Relaxed structures: P42/mnm TiO2(101) on Pnma MgB4(001)

1 cell of TiO2(101) on 1 of MgB4(001), with [010] along [010]; the film is strained by +0.2% and −4.6% in the plane and +2.1% along its normal. The learned potential PET-MAD placed the film on the substrate, for up to three pairs of terminations. DFT then relaxed up to 6 Å on each side of the interface, with the rest of the substrate held and the rest of the film rigid, and the same atoms of each slab alone.

The interface (48 B, 12 Mg, 32 O and 16 Ti atoms), relaxed in r2SCAN+rVV10:
108
Lattice="4.3772 0 0 0 5.4674 0 0 0 56" pbc="T T F"
B 3.279 1.112 7.331
Mg 1.083 5.264 7.253
B 3.281 2.818 7.543
B 0.272 1.961 7.911
B 1.909 1.961 7.91
B 2.429 3.457 8.863
B 4.131 3.457 8.863
Mg 3.282 0.227 9.433
B 1.091 2.44 9.522
B 1.091 4.262 9.52
B 1.091 1.515 10.974
B 1.092 5.162 11.011
Mg 3.286 2.982 11.09
B 2.442 0.724 11.642
B 4.119 0.723 11.642
B 0.254 4.737 12.574
B 1.934 4.737 12.574
Mg 1.094 2.49 13.136
B 3.283 0.286 13.203
B 3.283 3.94 13.237
B 3.283 1.206 14.681
B 3.283 3.02 14.715
Mg 1.094 5.224 14.781
B 0.254 2.004 15.343
B 1.934 2.004 15.343
B 2.443 3.464 16.271
B 4.123 3.464 16.271
Mg 3.283 0.244 16.833
B 1.094 2.448 16.899
B 1.094 4.261 16.933
B 1.094 1.527 18.377
B 1.094 5.181 18.411
Mg 3.283 2.977 18.478
B 2.443 0.73 19.04
B 4.123 0.73 19.04
B 0.254 4.737 19.967
B 1.934 4.737 19.967
Mg 1.094 2.49 20.529
B 3.283 0.286 20.596
B 3.283 3.94 20.63
B 3.283 1.206 22.074
B 3.283 3.02 22.108
Mg 1.094 5.224 22.174
B 0.254 2.004 22.736
B 1.934 2.004 22.736
B 2.443 3.464 23.652
B 4.121 3.457 23.681
Mg 3.26 0.249 24.228
B 1.087 2.443 24.295
B 1.106 4.257 24.33
B 1.06 1.525 25.781
B 1.092 5.177 25.812
Mg 3.06 2.983 25.872
B 4.078 0.721 26.388
B 2.398 0.749 26.48
B 0.226 4.706 27.27
B 1.864 4.749 27.477
B 3.337 0.259 27.919
B 3.267 3.979 27.956
Mg 0.617 2.313 28.084
O 3.799 0.878 29.175
O 3.622 3.436 29.271
Ti 0.457 4.805 30.349
Ti 2.818 2.08 30.459
O 1.722 0.583 30.836
O 1.395 3.241 30.806
O 3.835 4.612 31.876
O 3.694 1.879 32.013
Ti 2.667 0.395 32.858
Ti 0.524 3.179 32.85
O 1.46 1.675 33.561
O 1.741 4.388 33.613
O 3.647 0.36 34.479
O 3.966 3.104 34.495
Ti 0.525 1.605 35.343
Ti 2.712 4.338 35.345
O 1.431 0.086 36.149
O 1.801 2.818 36.149
O 3.988 1.514 37.079
O 3.622 4.248 37.079
Ti 0.525 0 37.881
Ti 2.712 2.733 37.882
O 1.801 1.213 38.687
O 1.431 3.949 38.687
O 3.622 2.643 39.617
O 3.988 5.376 39.617
Ti 2.712 1.128 40.42
Ti 0.525 3.862 40.419
O 1.431 2.344 41.224
O 1.801 5.076 41.224
O 3.622 1.038 42.154
O 3.988 3.771 42.154
Ti 0.525 2.257 42.956
Ti 2.712 4.99 42.958
O 1.436 0.784 43.776
O 1.797 3.516 43.776
O 3.958 2.218 44.679
O 3.652 4.952 44.678
Ti 0.421 0.755 45.521
Ti 2.814 3.488 45.523
O 1.764 1.973 46.258
O 1.471 4.709 46.258
O 3.994 0.666 47.237
O 3.616 3.401 47.236
Ti 2.482 1.843 47.93
Ti 0.752 4.578 47.929
O 1.781 0.382 48.784
O 1.453 3.116 48.783

The strained slab of P42/mnm TiO2(101) alone (32 O and 16 Ti atoms), relaxed in r2SCAN+rVV10:
48
Lattice="4.3772 0 0 0 5.4674 0 0 0 33.6" pbc="T T F"
O 4.017 0.77 7.169
O 3.702 3.504 7.169
Ti 2.987 2.045 8.011
Ti 0.355 4.779 8.01
O 1.856 0.478 8.722
O 1.486 3.211 8.722
O 3.712 1.907 9.688
O 4.007 4.641 9.688
Ti 2.672 0.394 10.431
Ti 0.671 3.128 10.43
O 1.519 1.666 11.277
O 1.823 4.4 11.278
O 3.683 0.361 12.17
O 4.036 3.095 12.17
Ti 0.579 1.622 12.992
Ti 2.766 4.354 12.994
O 1.486 0.103 13.798
O 1.856 2.835 13.798
O 4.043 1.53 14.728
O 3.676 4.264 14.728
Ti 0.579 0.017 15.53
Ti 2.766 2.749 15.531
O 1.856 1.23 16.336
O 1.486 3.965 16.336
O 3.676 2.659 17.265
O 4.043 5.393 17.266
Ti 2.766 1.144 18.069
Ti 0.579 3.879 18.068
O 1.486 2.36 18.873
O 1.856 5.092 18.873
O 3.676 1.054 19.803
O 4.043 3.788 19.803
Ti 0.579 2.274 20.605
Ti 2.766 5.006 20.607
O 1.491 0.801 21.425
O 1.852 3.532 21.425
O 4.013 2.234 22.328
O 3.707 4.969 22.327
Ti 0.475 0.771 23.17
Ti 2.869 3.505 23.172
O 1.818 1.99 23.907
O 1.525 4.726 23.907
O 4.048 0.683 24.886
O 3.671 3.417 24.885
Ti 2.537 1.859 25.579
Ti 0.806 4.594 25.578
O 1.836 0.398 26.433
O 1.507 3.132 26.432

The interface (48 B, 12 Mg, 32 O and 16 Ti atoms), relaxed in r2SCAN+rVV10:
108
Lattice="4.3772 0 0 0 5.4674 0 0 0 56" pbc="T T F"
B 2.485 3.407 7.094
B 4.073 3.407 7.087
Mg 3.288 0.262 7.375
B 1.089 2.529 7.625
B 1.09 4.269 7.551
B 1.09 1.495 8.984
B 1.091 5.174 9.044
Mg 3.295 2.933 9.229
B 2.442 0.696 9.675
B 4.118 0.695 9.675
B 0.257 4.727 10.616
B 1.931 4.728 10.616
Mg 1.101 2.452 11.165
B 3.281 0.293 11.25
B 3.282 3.953 11.308
B 3.283 1.206 12.736
B 3.283 3.02 12.771
Mg 1.094 5.224 12.837
B 0.254 2.004 13.399
B 1.934 2.004 13.399
B 2.443 3.464 14.327
B 4.123 3.464 14.327
Mg 3.283 0.244 14.889
B 1.094 2.448 14.955
B 1.094 4.261 14.989
B 1.094 1.527 16.433
Mg 3.283 2.977 16.534
B 1.094 5.181 16.467
B 2.443 0.73 17.096
B 4.123 0.73 17.096
B 0.254 4.737 18.023
B 1.934 4.737 18.023
Mg 1.094 2.49 18.585
B 3.283 0.286 18.652
B 3.283 3.94 18.686
B 3.283 1.206 20.13
B 3.283 3.02 20.164
Mg 1.094 5.224 20.23
B 0.254 2.004 20.792
B 1.934 2.004 20.792
B 2.443 3.464 21.72
B 4.123 3.464 21.72
Mg 3.283 0.244 22.282
B 1.094 2.448 22.348
B 1.094 4.261 22.383
B 1.105 1.537 23.831
B 1.107 5.18 23.862
Mg 3.157 2.988 23.953
B 2.456 0.732 24.476
B 4.139 0.72 24.474
B 1.954 4.785 25.418
B 0.299 4.755 25.464
B 3.322 0.302 26.038
Mg 0.775 2.356 26.09
B 3.303 3.978 26.083
B 2.976 2.903 27.327
B 3.334 1.196 27.513
Mg 1.514 5 27.784
B 1.903 2.052 28.132
B 0.274 1.725 28.455
O 0.732 4.568 29.548
O 4.339 1.943 29.814
Ti 1.534 2.994 30.244
Ti 3.768 0.187 30.492
O 2.322 1.296 31.12
O 2.876 4.096 31.097
O 0.208 0.143 32.108
O 0.68 2.898 32.122
Ti 1.554 1.39 32.861
Ti 3.728 4.033 32.921
O 2.84 2.536 33.686
O 2.443 5.274 33.67
O 0.641 1.261 34.615
O 0.272 4.003 34.61
Ti 3.761 2.497 35.416
Ti 1.574 5.232 35.415
O 2.85 0.978 36.221
O 2.48 3.713 36.221
O 0.294 2.407 37.151
O 0.66 5.141 37.151
Ti 3.761 0.892 37.954
Ti 1.574 3.627 37.953
O 2.48 2.108 38.759
O 2.85 4.84 38.758
O 0.294 0.802 39.688
O 0.66 3.536 39.689
Ti 1.574 2.022 40.491
Ti 3.761 4.755 40.492
O 2.48 0.503 41.296
O 2.85 3.235 41.296
O 0.66 1.931 42.226
O 0.294 4.664 42.226
Ti 1.574 0.417 43.028
Ti 3.761 3.149 43.029
O 2.846 1.675 43.847
O 2.485 4.411 43.848
O 0.63 0.377 44.751
O 0.324 3.112 44.75
Ti 3.863 1.647 45.595
Ti 1.47 4.382 45.593
O 2.812 0.133 46.33
O 2.52 2.869 46.33
O 0.288 1.56 47.307
O 0.666 4.293 47.309
Ti 3.531 0.002 48.002
Ti 1.801 2.737 48.001
O 2.502 1.275 48.855
O 2.83 4.008 48.855
